Relaxed structures from a DFT study of the gas-phase ligand exchange Cu(acac)2 + SiH2Cl2 → Cu(acac)Cl + SiH2ClOC(CH3)(CHC(CH3)(O)); acac: acetylacetonate

They can include metastable forms and fragments. Learned potentials proposed many of the starting structures.

A free molecule (5 C, 1 Cl, 9 H, 2 O and 1 Si atoms, singlet), relaxed in ωB97X-D3(BJ):
18
pbc="F F F"
C 0.271 1.927 2.017
H 0.136 1.573 3.049
H -0.458 2.737 1.848
H 1.283 2.327 1.878
C -0.042 0.811 1.06
O -1.026 0.077 1.326
C 0.767 0.597 -0.095
H 1.607 1.26 -0.298
C 0.603 -0.537 -0.858
C 1.555 -0.928 -1.945
H 2.372 -0.204 -2.058
H 1 -1.02 -2.891
H 1.969 -1.922 -1.714
O -0.37 -1.4 -0.682
Si -1.924 -1.123 0.001
H -2.582 0.123 -0.436
H -2.276 -1.891 1.202
Cl -2.886 -2.406 -1.404

The products' complex (10 C, 2 Cl, 1 Cu, 16 H, 4 O and 1 Si atoms, doublet), relaxed in ωB97X-D3(BJ):
34
pbc="F F F"
Cu -0.543 0.698 -1.363
C 1.281 3.303 -4.109
H 0.42 3.385 -4.79
H 1.774 4.28 -4.019
H 1.98 2.577 -4.552
C 0.804 2.771 -2.78
O 0.222 1.642 -2.833
C 1.026 3.517 -1.609
H 1.543 4.471 -1.701
C 0.623 3.103 -0.329
C 0.913 3.981 0.865
H -0.041 4.26 1.339
H 1.49 3.404 1.604
H 1.468 4.89 0.596
O 0.009 2.022 -0.06
C -1.828 -4.905 2.486
H -2.8 -5.1 2.005
H -1.988 -4.633 3.536
H -1.238 -5.831 2.42
C -1.131 -3.822 1.719
O -0.785 -4.112 0.526
C -0.85 -2.57 2.296
H -1.167 -2.357 3.315
C -0.067 -1.648 1.62
C 0.408 -0.379 2.239
H 0.159 -0.327 3.306
H 1.495 -0.292 2.094
H -0.065 0.458 1.698
O 0.351 -1.837 0.394
Cl -2.239 -0.083 -0.199
Si -0.333 -2.885 -0.788
H -1.735 -2.823 -1.207
H 0.632 -3.829 -1.367
Cl 0.212 -1.332 -2.352

The reactants' complex (10 C, 2 Cl, 1 Cu, 16 H, 4 O and 1 Si atoms, doublet), relaxed in ωB97X-D3(BJ):
34
pbc="F F F"
Cu 0.546 0.035 0.124
C 1.361 -0.499 4.225
H 2.431 -0.241 4.217
H 0.813 0.397 4.557
H 1.185 -1.32 4.932
C 0.929 -0.841 2.819
O 1.12 0.076 1.961
C 0.37 -2.104 2.551
H 0.255 -2.802 3.38
C -0.008 -2.528 1.268
C -0.557 -3.921 1.071
H -0.567 -4.506 2
H 0.047 -4.442 0.312
H -1.582 -3.845 0.676
O 0.068 -1.828 0.208
C -0.467 0.624 -3.947
H -1.531 0.35 -3.888
H 0.075 -0.258 -4.323
H -0.342 1.457 -4.65
C 0.044 0.95 -2.564
O -0.113 0.022 -1.7
C 0.636 2.194 -2.318
H 0.694 2.908 -3.14
C 1.165 2.575 -1.068
C 1.76 3.953 -0.901
H 1.724 4.544 -1.826
H 2.804 3.853 -0.566
H 1.212 4.481 -0.105
O 1.195 1.846 -0.032
Cl -2.192 0.62 0.895
Si -2.95 -0.268 -0.794
H -2.305 -1.564 -1.023
H -2.874 0.694 -1.904
Cl -4.943 -0.612 -0.446
